Relaxed surfaces of Zr5Si3N (P63/mcm)

Miller indices refer to the conventional cell with roughly a = 7.9 Å, c = 5.6 Å. A slab's termination, or an adsorbate's site, needn't be the most stable one. Unless it was free, the lattice is the bulk crystal's, which may come from another functional.

A (11-22) slab with Si6Zr10 beyond the crystal's formula (N8Si30Zr50), relaxed in r2SCAN:
88
Lattice="9.7074 0 0 0 13.7185 0 0 0 25.583" pbc="T T F"
Si 6.909 0 7.717
Zr 1.832 1.586 7.921
Zr 1.832 12.133 7.921
Zr 7.938 2.436 8.059
Si 5.9 4.15 8.055
Zr 3.193 4.581 8.11
Zr 3.193 9.137 8.11
Si 5.9 9.569 8.055
Zr 7.938 11.282 8.059
N 3.259 0 8.165
Si 0.531 4.093 8.389
Zr 5.801 6.859 8.418
Si 0.531 9.626 8.389
Zr 0.785 6.859 8.523
Si 9.303 0 8.583
Zr 4.852 1.581 8.878
Zr 4.852 12.137 8.878
Si 3.353 6.859 9.653
Zr 8.155 5.193 9.94
Zr 8.155 8.526 9.94
Si 2.735 2.765 10.243
Si 2.735 10.954 10.243
Zr 9.692 2.2 10.427
Zr 9.692 11.518 10.427
N 4.856 0 10.514
N 9.691 6.859 10.454
Zr 2.604 0 10.552
Zr 7.208 0 10.607
Zr 4.793 4.596 10.55
Zr 4.793 9.123 10.55
Si 6.958 2.771 10.657
Si 6.958 10.948 10.657
Zr 1.612 5.236 11.152
Si 6.333 6.859 11.204
Zr 1.612 8.482 11.152
Si 0.208 0 12.096
Zr 4.932 1.612 12.202
Zr 4.932 12.106 12.202
Si 9.209 4.067 12.489
Si 9.209 9.651 12.489
Zr 9.014 6.859 12.681
N 6.49 0 12.791
Zr 1.636 2.298 12.791
Zr 6.49 4.559 12.791
N 1.636 6.859 12.791
Zr 6.49 9.159 12.791
Zr 1.636 11.42 12.791
Zr 3.967 6.859 12.902
Si 3.772 4.067 13.094
Si 3.772 9.651 13.094
Zr 8.048 1.612 13.381
Zr 8.048 12.106 13.381
Si 3.065 0 13.487
Zr 1.661 5.236 14.431
Si 6.647 6.859 14.379
Zr 1.661 8.482 14.431
Si 6.022 2.771 14.926
Si 6.022 10.948 14.926
Zr 0.669 0 15.031
Zr 5.772 0 14.976
Zr 8.188 4.596 15.033
Zr 8.188 9.123 15.033
N 8.124 0 15.069
N 3.289 6.859 15.129
Zr 3.288 2.2 15.156
Zr 3.288 11.518 15.156
Si 0.538 2.765 15.34
Si 0.538 10.954 15.34
Zr 4.825 5.193 15.643
Zr 4.825 8.526 15.643
Si 9.628 6.859 15.93
Zr 8.128 1.581 16.705
Zr 8.128 12.137 16.705
Si 3.677 0 17
Zr 2.488 6.859 17.059
Si 2.741 4.093 17.194
Zr 7.179 6.859 17.165
Si 2.741 9.626 17.194
N 0.014 0 17.418
Zr 5.043 2.436 17.524
Si 7.08 4.15 17.528
Zr 0.08 4.581 17.473
Zr 0.08 9.137 17.473
Si 7.08 9.569 17.528
Zr 5.043 11.282 17.524
Zr 1.441 1.586 17.661
Zr 1.441 12.133 17.661
Si 6.071 0 17.866

A (11-22) slab with Zr2 beyond the crystal's formula (N10Si30Zr52), relaxed in r2SCAN:
92
Lattice="9.7074 0 0 0 13.7185 0 0 0 27.5178" pbc="T T F"
Zr 8.105 8.391 7.85
Si 6.869 0.009 8.7
Si 5.858 9.515 8.789
Zr 1.817 1.57 8.892
Zr 1.799 12.122 8.901
Zr 7.975 2.376 9.009
Si 5.927 4.091 9.048
Zr 3.209 4.567 9.049
Zr 3.081 9.16 9.132
Si 0.391 9.653 9.081
Zr 7.887 11.298 9.107
N 3.242 13.706 9.143
N 8.075 6.918 9.213
Si 0.563 4.051 9.361
Zr 5.838 6.805 9.391
Zr 0.691 6.833 9.477
Si 9.328 13.711 9.618
Zr 4.841 1.56 9.846
Zr 4.847 12.139 9.845
Si 3.328 6.859 10.599
Zr 8.147 5.237 10.814
Zr 8.165 8.515 10.967
Si 2.726 2.774 11.194
Si 2.778 10.958 11.27
Zr 9.677 2.233 11.42
Zr 4.865 9.138 11.437
Zr 0.027 11.443 11.388
Zr 2.591 0.003 11.528
Zr 4.787 4.617 11.503
N 0.005 6.874 11.475
N 4.852 13.708 11.481
Zr 7.218 0.002 11.581
Si 6.933 2.791 11.577
Si 6.993 10.96 11.701
Zr 1.595 5.242 12.105
Zr 1.617 8.466 12.137
Si 6.329 6.856 12.209
Si 0.181 13.711 13.028
Zr 4.935 1.611 13.167
Zr 4.922 12.103 13.162
Si 9.228 4.072 13.519
Si 9.215 9.648 13.48
Zr 1.642 2.278 13.738
Zr 9.005 6.849 13.665
N 6.49 0 13.759
Zr 6.507 4.551 13.752
N 1.636 6.859 13.759
Zr 6.474 9.167 13.766
Zr 1.631 11.441 13.78
Zr 3.975 6.869 13.853
Si 3.765 4.071 14.038
Si 3.752 9.647 13.998
Zr 8.058 1.616 14.356
Zr 8.045 12.107 14.351
Si 3.092 0.008 14.489
Si 6.651 6.863 15.309
Zr 1.656 5.252 15.38
Zr 1.678 8.476 15.412
Si 5.988 2.758 15.817
Si 6.047 10.928 15.941
Zr 5.762 13.717 15.937
N 8.128 0.01 16.037
N 3.268 6.845 16.043
Zr 8.194 9.101 16.015
Zr 0.682 13.715 15.99
Zr 3.246 2.275 16.129
Zr 8.115 4.581 16.081
Zr 3.304 11.486 16.098
Si 0.495 2.76 16.248
Si 0.547 10.945 16.324
Zr 4.816 5.204 16.551
Zr 4.833 8.482 16.704
Si 9.652 6.86 16.919
Zr 8.133 1.579 17.673
Zr 8.139 12.159 17.671
Si 3.652 0.007 17.9
Zr 2.582 6.885 18.041
Zr 7.142 6.913 18.127
Si 2.71 9.667 18.157
N 4.906 6.8 18.304
N 0.031 0.013 18.375
Zr 5.093 2.421 18.411
Si 2.882 4.065 18.437
Zr 0.192 4.559 18.386
Zr 0.064 9.152 18.469
Si 7.054 9.628 18.47
Zr 5.006 11.343 18.509
Zr 1.474 1.596 18.617
Zr 1.456 12.148 18.626
Si 7.122 4.203 18.728
Si 6.111 13.71 18.818
Zr 4.875 5.328 19.668

A (11-22) slab with NSiZr5 beyond the crystal's formula (N10Si28Zr50), relaxed in r2SCAN:
88
Lattice="9.7074 0 0 0 13.7185 0 0 0 25.3792" pbc="T T F"
Zr 1.842 1.596 7.82
Zr 1.842 12.123 7.82
Zr 8.011 2.199 8.028
Si 5.957 4.008 7.974
Zr 3.182 4.493 7.973
Zr 3.182 9.226 7.973
Si 5.957 9.711 7.974
Zr 8.011 11.52 8.028
N 3.311 0 8.066
Zr 5.998 6.859 8.181
Si 0.494 4.039 8.253
Zr 0.518 6.859 8.327
N 8.029 6.859 8.344
Si 0.494 9.68 8.253
Si 9.56 0 8.785
Zr 4.799 1.59 8.828
Zr 4.799 12.129 8.828
Si 3.276 6.859 9.292
Zr 8.145 5.189 9.786
Zr 8.145 8.53 9.786
Si 2.761 2.784 10.172
Si 2.761 10.934 10.172
Zr 2.547 0 10.448
N 4.864 0 10.397
Zr 9.68 2.282 10.382
Zr 4.795 4.704 10.399
N 0.053 6.859 10.392
Zr 4.795 9.014 10.399
Zr 9.68 11.436 10.382
Zr 7.193 0 10.503
Si 6.896 2.777 10.487
Si 6.896 10.941 10.487
Zr 1.612 5.256 11.03
Zr 1.612 8.462 11.03
Si 6.351 6.859 11.2
Si 0.181 0 11.97
Zr 4.929 1.614 12.089
Zr 4.929 12.104 12.089
Si 9.244 4.097 12.48
Si 9.244 9.621 12.48
Zr 9.017 6.859 12.559
N 6.49 0 12.69
Zr 1.636 2.299 12.69
Zr 6.49 4.506 12.69
N 1.636 6.859 12.69
Zr 6.49 9.213 12.69
Zr 1.636 11.42 12.69
Zr 3.964 6.859 12.82
Si 3.736 4.097 12.899
Si 3.736 9.621 12.899
Zr 8.051 1.614 13.29
Zr 8.051 12.104 13.29
Si 3.091 0 13.409
Si 6.629 6.859 14.179
Zr 1.661 5.256 14.349
Zr 1.661 8.462 14.349
Zr 0.726 0 14.931
Zr 5.787 0 14.876
Si 6.085 2.777 14.892
Si 6.085 10.941 14.892
N 8.117 0 14.983
Zr 3.3 2.282 14.997
Zr 8.186 4.704 14.98
N 3.22 6.859 14.988
Zr 8.186 9.014 14.98
Zr 3.3 11.436 14.997
Si 0.512 2.784 15.208
Si 0.512 10.934 15.208
Zr 4.835 5.189 15.593
Zr 4.835 8.53 15.593
Si 9.705 6.859 16.087
Si 3.42 0 16.594
Zr 8.181 1.59 16.551
Zr 8.181 12.129 16.551
N 4.951 6.859 17.035
Si 2.779 4.039 17.126
Zr 2.755 6.859 17.052
Si 2.779 9.68 17.126
Zr 6.982 6.859 17.199
N 9.669 0 17.313
Zr 4.969 2.199 17.352
Si 7.023 4.008 17.405
Zr 0.091 4.493 17.407
Zr 0.091 9.226 17.407
Si 7.023 9.711 17.405
Zr 4.969 11.52 17.352
Zr 1.431 1.596 17.559
Zr 1.431 12.123 17.559

A (11-22) slab with NSiZr7 beyond the crystal's formula (N10Si28Zr52), relaxed in r2SCAN:
90
Lattice="9.7074 0 0 0 13.7185 0 0 0 27.5178" pbc="T T F"
Zr 8.085 8.459 7.863
Zr 1.85 1.587 8.886
Si 5.921 9.624 8.874
Zr 1.84 12.134 8.902
Zr 8.022 2.195 9.084
Si 5.976 4.021 9.052
Zr 3.191 4.517 9.065
Zr 3.069 9.223 9.15
Si 0.352 9.708 9.067
Zr 7.95 11.53 9.117
N 3.324 13.709 9.131
N 8.064 6.94 9.182
Si 0.494 4.04 9.269
Zr 5.84 6.82 9.376
Zr 0.669 6.849 9.455
Si 9.564 0.004 9.867
Zr 4.81 1.578 9.894
Zr 4.816 12.115 9.907
Si 3.299 6.857 10.526
Zr 8.135 5.228 10.779
Zr 8.161 8.526 10.961
Si 2.754 2.781 11.224
Si 2.796 10.949 11.299
Zr 9.688 2.3 11.434
Zr 0.033 11.377 11.403
Zr 2.566 0.004 11.525
Si 6.916 2.79 11.545
Zr 4.797 4.656 11.484
N 9.706 6.873 11.455
Zr 4.843 9.087 11.451
N 4.873 13.714 11.466
Zr 7.21 0.003 11.56
Si 6.958 10.966 11.644
Zr 1.59 5.253 12.097
Zr 1.62 8.458 12.142
Si 6.358 6.853 12.224
Si 0.162 13.711 12.998
Zr 4.935 1.614 13.168
Zr 4.93 12.105 13.171
Si 9.239 4.082 13.547
Si 9.232 9.631 13.524
Zr 1.643 2.281 13.739
Zr 6.505 4.532 13.749
Zr 8.998 6.85 13.65
N 6.49 0 13.759
N 1.636 6.859 13.759
Zr 6.476 9.187 13.769
Zr 1.63 11.438 13.779
Zr 3.983 6.868 13.867
Si 3.748 4.087 13.994
Si 3.741 9.637 13.971
Zr 8.05 1.613 14.347
Zr 8.046 12.105 14.35
Si 3.111 0.008 14.52
Si 6.622 6.866 15.294
Zr 1.653 5.261 15.376
Zr 1.683 8.466 15.421
Si 6.023 2.752 15.874
Zr 8.183 9.063 16.034
Si 6.064 10.929 15.973
Zr 0.707 13.714 15.993
Zr 5.77 13.715 15.958
N 8.107 0.005 16.052
Zr 3.239 2.341 16.115
Zr 8.137 4.632 16.067
N 3.274 6.846 16.062
Zr 3.293 11.418 16.084
Si 0.477 2.77 16.218
Si 0.519 10.937 16.294
Zr 4.819 5.193 16.557
Zr 4.846 8.491 16.739
Si 9.682 6.862 16.992
Zr 8.165 1.604 17.611
Zr 8.171 12.141 17.624
Si 3.416 13.715 17.65
Zr 2.604 6.869 18.063
Zr 7.14 6.898 18.142
Si 2.779 9.678 18.249
N 4.916 6.778 18.335
N 9.656 0.01 18.386
Zr 5.031 2.189 18.401
Zr 0.204 4.496 18.368
Zr 4.959 11.524 18.434
Si 2.921 4.011 18.451
Zr 0.082 9.202 18.452
Si 7.004 9.697 18.466
Zr 1.433 1.584 18.616
Si 7.059 4.095 18.644
Zr 1.423 12.132 18.631
Zr 4.895 5.26 19.655

A (11-22) slab with Si8Zr10 beyond the crystal's formula (N8Si32Zr50), relaxed in r2SCAN:
90
Lattice="9.7074 0 0 0 13.7185 0 0 0 27.314" pbc="T T F"
Si 0.03 0 7.934
Si 3.672 6.859 8.583
Zr 8.292 5.294 8.798
Zr 8.292 8.424 8.798
Zr 0.012 2.407 8.91
Zr 4.773 4.451 8.872
Zr 4.773 9.268 8.872
Zr 0.012 11.312 8.91
Si 2.769 2.769 9.077
N 0.022 6.859 9.052
Si 2.769 10.95 9.077
Zr 2.51 0 9.198
Zr 7.283 0 9.277
Si 7.044 2.792 9.282
Si 7.044 10.926 9.282
Si 6.084 6.859 9.496
Zr 1.621 5.3 9.749
Zr 1.621 8.418 9.749
Si 0.11 0 10.448
Zr 4.959 1.664 10.801
Zr 4.959 12.054 10.801
Si 9.195 4.103 11.118
Si 9.195 9.615 11.118
N 6.459 0 11.287
Zr 6.425 4.637 11.317
Zr 6.425 9.082 11.317
Zr 1.533 2.238 11.431
Si 3.678 4.068 11.444
N 1.609 6.859 11.393
Zr 9.061 6.859 11.433
Si 3.678 9.651 11.444
Zr 1.533 11.48 11.431
Zr 3.984 6.859 11.477
Si 3.103 0 12.049
Zr 8.085 1.613 11.991
Zr 8.085 12.105 11.991
Si 6.664 6.859 12.95
Zr 1.704 5.248 13.056
Zr 1.704 8.471 13.056
Si 5.99 2.783 13.365
Si 5.99 10.935 13.365
Zr 5.794 0 13.524
N 8.113 0 13.657
Zr 3.259 2.293 13.657
Zr 8.113 4.565 13.657
N 3.259 6.859 13.657
Zr 8.113 9.154 13.657
Zr 3.259 11.425 13.657
Zr 0.724 0 13.79
Si 0.528 2.783 13.949
Si 0.528 10.935 13.949
Zr 4.814 5.248 14.258
Zr 4.814 8.471 14.258
Si 9.561 6.859 14.364
Si 3.415 0 15.264
Zr 8.14 1.613 15.323
Zr 8.14 12.105 15.323
Zr 2.534 6.859 15.837
Zr 4.985 2.238 15.883
Si 2.84 4.068 15.87
N 4.909 6.859 15.921
Zr 7.164 6.859 15.881
Si 2.84 9.651 15.87
Zr 4.985 11.48 15.883
N 0.059 0 16.027
Zr 0.093 4.637 15.997
Zr 0.093 9.082 15.997
Si 7.03 4.103 16.196
Si 7.03 9.615 16.196
Zr 1.559 1.664 16.513
Zr 1.559 12.054 16.513
Si 6.408 0 16.866
Zr 4.897 5.3 17.565
Zr 4.897 8.418 17.565
Si 0.434 6.859 17.818
Zr 8.942 0 18.037
Si 9.181 2.792 18.032
Si 9.181 10.926 18.032
Zr 4.008 0 18.115
Si 3.749 2.769 18.237
Si 3.749 10.95 18.237
N 6.496 6.859 18.262
Zr 6.506 2.407 18.404
Zr 1.745 4.451 18.442
Zr 1.745 9.268 18.442
Zr 6.506 11.312 18.404
Zr 7.934 5.294 18.516
Zr 7.934 8.424 18.516
Si 2.846 6.859 18.731
Si 6.488 0 19.38

A (11-22) slab with Si2 beyond the crystal's formula (N10Si32Zr50), relaxed in r2SCAN:
92
Lattice="9.7074 0 0 0 13.7185 0 0 0 27.314" pbc="T T F"
Si 9.65 0 7.853
Si 3.66 6.859 8.598
Zr 8.271 5.293 8.792
Zr 8.271 8.426 8.792
Zr 9.704 2.395 8.874
Zr 4.795 4.475 8.874
Zr 4.795 9.243 8.874
Zr 9.704 11.323 8.874
Zr 2.684 0 9.127
Si 2.743 2.83 9.074
N 0.002 6.859 9.057
Si 2.743 10.889 9.074
Zr 7.041 0 9.196
N 4.799 0 9.296
Si 7.051 2.817 9.314
Si 7.051 10.901 9.314
Si 6.106 6.859 9.554
Zr 1.606 5.314 9.744
Zr 1.606 8.405 9.744
Si 0.082 0 10.323
Zr 4.932 1.63 10.737
Zr 4.932 12.088 10.737
Si 9.201 4.093 11.119
Si 9.201 9.626 11.119
N 6.54 0 11.335
Zr 6.412 4.628 11.344
Zr 6.412 9.091 11.344
Zr 1.538 2.177 11.4
Si 3.645 4.057 11.404
N 1.602 6.859 11.395
Zr 9.038 6.859 11.432
Si 3.645 9.661 11.404
Zr 1.538 11.542 11.4
Zr 3.982 6.859 11.49
Zr 8.078 1.604 11.972
Zr 8.078 12.114 11.972
Si 3.094 0 12.167
Si 6.652 6.859 12.947
Zr 1.697 5.249 13.039
Zr 1.697 8.47 13.039
Si 6.01 2.773 13.412
Si 6.01 10.946 13.412
Zr 5.805 0 13.514
N 8.113 0 13.657
Zr 3.259 2.347 13.657
Zr 8.113 4.575 13.657
N 3.259 6.859 13.657
Zr 8.113 9.144 13.657
Zr 3.259 11.371 13.657
Zr 0.713 0 13.8
Si 0.508 2.773 13.902
Si 0.508 10.946 13.902
Zr 4.821 5.249 14.275
Zr 4.821 8.47 14.275
Si 9.573 6.859 14.367
Si 3.424 0 15.147
Zr 8.147 1.604 15.341
Zr 8.147 12.114 15.341
Zr 2.536 6.859 15.824
Zr 4.98 2.177 15.914
Si 2.873 4.057 15.91
N 4.916 6.859 15.919
Zr 7.187 6.859 15.882
Si 2.873 9.661 15.91
Zr 4.98 11.542 15.914
N 9.686 0 15.979
Zr 0.106 4.628 15.97
Zr 0.106 9.091 15.97
Si 7.024 4.093 16.195
Si 7.024 9.626 16.195
Zr 1.586 1.63 16.577
Zr 1.586 12.088 16.577
Si 6.436 0 16.991
Zr 4.912 5.314 17.57
Zr 4.912 8.405 17.57
Si 0.412 6.859 17.76
N 1.719 0 18.018
Si 9.174 2.817 18
Si 9.174 10.901 18
Zr 9.184 0 18.118
Zr 3.834 0 18.187
Si 3.775 2.83 18.24
Si 3.775 10.889 18.24
N 6.516 6.859 18.257
Zr 6.522 2.395 18.44
Zr 1.723 4.475 18.44
Zr 1.723 9.243 18.44
Zr 6.522 11.323 18.44
Zr 7.954 5.293 18.522
Zr 7.954 8.426 18.522
Si 2.858 6.859 18.716
Si 6.576 0 19.461

A (11-22) slab with Si2Zr2 beyond the crystal's formula (N10Si32Zr52), relaxed in r2SCAN:
94
Lattice="9.7074 0 0 0 13.7185 0 0 0 27.5178" pbc="T T F"
Zr 8.107 8.437 7.857
Si 3.202 6.844 8.043
Si 6.843 0.017 8.7
Zr 1.797 1.544 8.899
Si 5.929 9.563 8.915
Zr 1.779 12.142 8.904
Zr 8.032 2.345 8.969
Zr 3.241 4.436 8.983
Zr 3.104 9.241 9.075
Si 0.396 9.675 9.106
Zr 7.93 11.352 9.092
Si 6.004 4.022 9.183
N 8.068 6.931 9.17
N 3.237 13.699 9.163
Zr 5.766 6.813 9.294
Si 0.576 4.028 9.387
Zr 0.726 6.837 9.368
Si 9.357 13.717 9.689
Zr 4.848 12.146 9.848
Zr 4.836 1.535 9.857
Si 3.32 6.861 10.554
Zr 8.162 5.257 10.766
Zr 8.179 8.502 10.949
Si 2.71 2.762 11.206
Si 2.774 10.965 11.283
Zr 9.642 2.248 11.444
N 0.006 6.875 11.445
Zr 0.014 11.437 11.404
Zr 2.575 0 11.542
Si 6.891 2.818 11.5
Zr 4.767 4.643 11.509
Zr 4.837 9.109 11.463
N 4.845 13.702 11.491
Zr 7.221 0.005 11.588
Si 6.973 10.945 11.675
Zr 1.579 5.253 12.077
Zr 1.613 8.453 12.114
Si 6.322 6.855 12.195
Si 0.171 13.712 13.026
Zr 4.922 12.101 13.148
Zr 4.94 1.613 13.163
Si 9.24 4.08 13.533
Si 9.214 9.643 13.48
Zr 9.013 6.85 13.645
Zr 1.643 2.281 13.74
Zr 6.513 4.556 13.74
N 6.49 0 13.759
N 1.636 6.859 13.759
Zr 6.467 9.162 13.778
Zr 1.63 11.437 13.777
Zr 3.967 6.868 13.873
Si 3.766 4.076 14.037
Si 3.74 9.639 13.985
Zr 8.059 1.618 14.37
Zr 8.04 12.106 14.355
Si 3.102 0.007 14.492
Si 6.658 6.863 15.323
Zr 1.66 5.265 15.404
Zr 1.694 8.466 15.441
Si 6.008 2.774 15.842
Zr 5.759 13.713 15.93
Zr 0.698 0 15.976
N 8.135 0.016 16.027
Zr 8.214 9.076 16.009
Si 6.089 10.901 16.018
Zr 3.259 2.281 16.113
Zr 8.144 4.61 16.055
N 3.267 6.844 16.073
Zr 3.338 11.471 16.074
Si 0.499 2.753 16.235
Si 0.563 10.956 16.312
Zr 4.801 5.216 16.569
Zr 4.819 8.461 16.751
Si 9.66 6.858 16.964
Zr 8.133 1.573 17.669
Zr 8.145 12.184 17.661
Si 3.623 0.002 17.829
Zr 2.547 6.881 18.15
Si 2.697 9.69 18.131
Zr 7.215 6.905 18.224
N 4.913 6.788 18.348
Si 6.977 9.697 18.334
N 0.036 0.019 18.354
Zr 5.051 2.367 18.426
Si 2.877 4.044 18.412
Zr 0.169 4.478 18.443
Zr 0.032 9.282 18.534
Zr 4.948 11.374 18.549
Zr 1.494 1.576 18.614
Si 7.051 4.155 18.603
Zr 1.476 12.175 18.619
Si 6.137 13.702 18.818
Si 0.071 6.874 19.475
Zr 4.874 5.282 19.66

A (11-22) slab with Zr4 beyond the crystal's formula (N10Si30Zr54), relaxed in r2SCAN:
94
Lattice="9.7074 0 0 0 13.7185 0 0 0 27.5178" pbc="T T F"
Zr 1.738 1.557 7.818
Zr 1.738 12.162 7.818
Si 0.392 6.859 8.709
Si 9.12 2.67 8.774
Si 9.12 11.049 8.774
Zr 5.026 5.273 8.905
Zr 5.026 8.445 8.905
Zr 6.348 2.279 9.062
Zr 1.439 4.44 9.103
N 6.46 6.859 9.138
Zr 1.439 9.278 9.103
Zr 6.348 11.439 9.062
N 1.577 0 9.239
Si 3.683 2.804 9.244
Si 3.683 10.915 9.244
Zr 9.046 0 9.384
Zr 3.985 0 9.479
Si 2.841 6.859 9.6
Zr 8.073 5.291 9.832
Zr 8.073 8.427 9.832
Si 6.577 0 10.626
Zr 1.695 1.629 10.951
Zr 1.695 12.09 10.951
Si 5.996 4.09 11.238
Si 5.996 9.628 11.238
Zr 8.092 2.278 11.416
Zr 3.233 4.615 11.424
Zr 3.233 9.103 11.424
Zr 8.092 11.44 11.416
N 3.219 0 11.489
Zr 5.829 6.859 11.529
N 8.09 6.859 11.464
Zr 0.748 6.859 11.585
Si 0.506 4.092 11.679
Si 0.506 9.627 11.679
Zr 4.832 1.614 12.114
Zr 4.832 12.104 12.114
Si 9.542 0 12.232
Si 3.414 6.859 13.039
Zr 8.156 5.243 13.16
Zr 8.156 8.475 13.16
Si 2.753 2.784 13.539
Si 2.753 10.934 13.539
Zr 2.534 0 13.687
N 4.868 0 13.759
Zr 7.201 0 13.831
Zr 0.014 2.31 13.759
Zr 4.868 4.589 13.759
N 0.014 6.859 13.759
Zr 4.868 9.13 13.759
Zr 0.014 11.408 13.759
Si 6.982 2.784 13.978
Si 6.982 10.934 13.978
Zr 1.579 5.243 14.358
Zr 1.579 8.475 14.358
Si 6.321 6.859 14.479
Si 0.193 0 15.286
Zr 4.903 1.614 15.404
Zr 4.903 12.104 15.404
Si 9.229 4.092 15.839
Si 9.229 9.627 15.839
Zr 8.987 6.859 15.932
N 6.516 0 16.029
Zr 3.906 6.859 15.989
Zr 1.643 2.278 16.102
Zr 6.502 4.615 16.094
N 1.646 6.859 16.053
Zr 6.502 9.103 16.094
Zr 1.643 11.44 16.102
Si 3.739 4.09 16.28
Si 3.739 9.628 16.28
Zr 8.041 1.629 16.566
Zr 8.041 12.09 16.566
Si 3.159 0 16.891
Zr 1.662 5.291 17.685
Zr 1.662 8.427 17.685
Si 6.894 6.859 17.918
Zr 5.75 0 18.038
Zr 0.689 0 18.134
N 8.159 0 18.279
Si 6.052 2.804 18.273
Si 6.052 10.915 18.273
Zr 8.296 4.44 18.415
N 3.275 6.859 18.38
Zr 8.296 9.278 18.415
Zr 3.387 2.279 18.455
Zr 3.387 11.439 18.455
Zr 4.709 5.273 18.613
Zr 4.709 8.445 18.613
Si 0.615 2.67 18.744
Si 0.615 11.049 18.744
Si 9.343 6.859 18.809
Zr 7.997 1.557 19.7
Zr 7.997 12.162 19.7

A (11-22) slab with Si4Zr10 beyond the crystal's formula (N8Si28Zr50), relaxed in r2SCAN:
86
Lattice="9.7074 0 0 0 13.7185 0 0 0 25.3792" pbc="T T F"
Zr 1.855 1.595 7.818
Zr 1.855 12.124 7.818
Zr 8.001 2.233 8.016
Si 5.977 4.068 7.987
Zr 3.196 4.523 8.016
Zr 3.196 9.195 8.016
Si 5.977 9.65 7.987
Zr 8.001 11.485 8.016
N 3.325 0 8.056
Si 0.481 4.078 8.214
Si 0.481 9.64 8.214
Zr 5.804 6.859 8.32
Zr 0.762 6.859 8.412
Si 9.54 0 8.705
Zr 4.816 1.6 8.833
Zr 4.816 12.119 8.833
Si 3.32 6.859 9.474
Zr 8.149 5.172 9.807
Zr 8.149 8.546 9.807
Si 2.757 2.775 10.165
Si 2.757 10.943 10.165
N 9.689 6.859 10.34
Zr 2.569 0 10.444
N 4.873 0 10.39
Zr 9.697 2.266 10.35
Zr 4.796 4.642 10.436
Zr 4.796 9.076 10.436
Zr 9.697 11.453 10.35
Zr 7.204 0 10.493
Si 6.929 2.766 10.514
Si 6.929 10.952 10.514
Zr 1.612 5.245 11.051
Si 6.374 6.859 11.115
Zr 1.612 8.473 11.051
Si 0.191 0 11.977
Zr 4.933 1.613 12.101
Zr 4.933 12.105 12.101
Si 9.222 4.085 12.428
Si 9.222 9.633 12.428
Zr 9.004 6.859 12.563
N 6.49 0 12.69
Zr 1.636 2.306 12.69
Zr 6.49 4.54 12.69
N 1.636 6.859 12.69
Zr 6.49 9.178 12.69
Zr 1.636 11.412 12.69
Zr 3.976 6.859 12.817
Si 3.758 4.085 12.952
Si 3.758 9.633 12.952
Zr 8.048 1.613 13.278
Zr 8.048 12.105 13.278
Si 3.082 0 13.402
Zr 1.661 5.245 14.328
Si 6.607 6.859 14.264
Zr 1.661 8.473 14.328
Zr 0.704 0 14.936
Zr 5.777 0 14.886
Si 6.051 2.766 14.865
Zr 8.185 4.642 14.943
Zr 8.185 9.076 14.943
Si 6.051 10.952 14.865
N 8.107 0 14.989
Zr 3.284 2.266 15.029
N 3.292 6.859 15.039
Zr 3.284 11.453 15.029
Si 0.516 2.775 15.214
Si 0.516 10.943 15.214
Zr 4.832 5.172 15.572
Zr 4.832 8.546 15.572
Si 9.66 6.859 15.905
Zr 8.165 1.6 16.547
Zr 8.165 12.119 16.547
Si 3.44 0 16.674
Zr 2.511 6.859 16.967
Zr 7.177 6.859 17.059
Si 2.792 4.078 17.165
Si 2.792 9.64 17.165
N 9.655 0 17.323
Zr 4.979 2.233 17.364
Si 7.003 4.068 17.392
Zr 0.077 4.523 17.363
Zr 0.077 9.195 17.363
Si 7.003 9.65 17.392
Zr 4.979 11.485 17.364
Zr 1.418 1.595 17.561
Zr 1.418 12.124 17.561

A (11-22) slab with N3SiZr5 beyond the crystal's formula (N12Si28Zr50), relaxed in r2SCAN:
90
Lattice="9.7074 0 0 0 13.7185 0 0 0 28.7382" pbc="T T F"
N 9.667 0 9.078
Zr 1.651 1.508 9.536
Zr 1.651 12.211 9.536
Zr 3.18 4.465 9.604
Zr 3.18 9.254 9.604
Zr 8.125 1.863 9.664
Si 6.041 3.912 9.69
Si 6.041 9.806 9.69
Zr 8.125 11.856 9.664
N 3.219 0 9.752
Si 0.489 4.016 9.909
Zr 6.005 6.859 9.855
Si 0.489 9.703 9.909
Zr 0.514 6.859 9.985
N 8.036 6.859 9.993
Zr 4.737 1.567 10.463
Zr 4.737 12.151 10.463
Si 3.254 6.859 10.888
Si 9.631 0 10.953
Zr 8.141 5.192 11.442
Zr 8.141 8.526 11.442
Si 2.735 2.807 11.833
Si 2.735 10.911 11.833
Si 6.82 2.794 12.028
Zr 4.791 4.735 12.032
Zr 4.791 8.983 12.032
Si 6.82 10.925 12.028
N 4.833 0 12.069
Zr 9.616 2.381 12.132
N 0.045 6.859 12.062
Zr 9.616 11.337 12.132
Zr 2.545 0 12.162
Zr 7.145 0 12.191
Zr 1.608 5.268 12.707
Zr 1.608 8.451 12.707
Si 6.369 6.859 12.886
Si 0.131 0 13.622
Zr 4.932 1.621 13.74
Zr 4.932 12.098 13.74
Si 9.263 4.124 14.244
Zr 9.008 6.859 14.216
Si 9.263 9.594 14.244
N 6.49 0 14.369
Zr 1.636 2.296 14.369
Zr 6.49 4.471 14.369
N 1.636 6.859 14.369
Zr 6.49 9.248 14.369
Zr 1.636 11.423 14.369
Si 3.717 4.124 14.494
Zr 3.973 6.859 14.522
Si 3.717 9.594 14.494
Zr 8.048 1.621 14.998
Zr 8.048 12.098 14.998
Si 3.142 0 15.116
Si 6.611 6.859 15.852
Zr 1.665 5.268 16.032
Zr 1.665 8.451 16.032
Zr 5.836 0 16.547
Zr 0.728 0 16.576
Zr 3.365 2.381 16.606
Zr 3.365 11.337 16.606
N 8.147 0 16.669
Si 6.16 2.794 16.71
Zr 8.189 4.735 16.706
N 3.228 6.859 16.677
Zr 8.189 8.983 16.706
Si 6.16 10.925 16.71
Si 0.538 2.807 16.905
Si 0.538 10.911 16.905
Zr 4.839 5.192 17.296
Zr 4.839 8.526 17.296
Si 3.35 0 17.785
Si 0.019 6.859 17.851
Zr 8.243 1.567 18.275
Zr 8.243 12.151 18.275
N 4.944 6.859 18.745
Si 2.784 4.016 18.829
Zr 2.759 6.859 18.753
Si 2.784 9.703 18.829
Zr 6.976 6.859 18.884
N 0.054 0 18.986
Si 6.939 3.912 19.048
Si 6.939 9.806 19.048
Zr 4.856 1.863 19.074
Zr 0.093 4.465 19.134
Zr 0.093 9.254 19.134
Zr 4.856 11.856 19.074
Zr 1.622 1.508 19.203
Zr 1.622 12.211 19.203
N 3.313 0 19.66
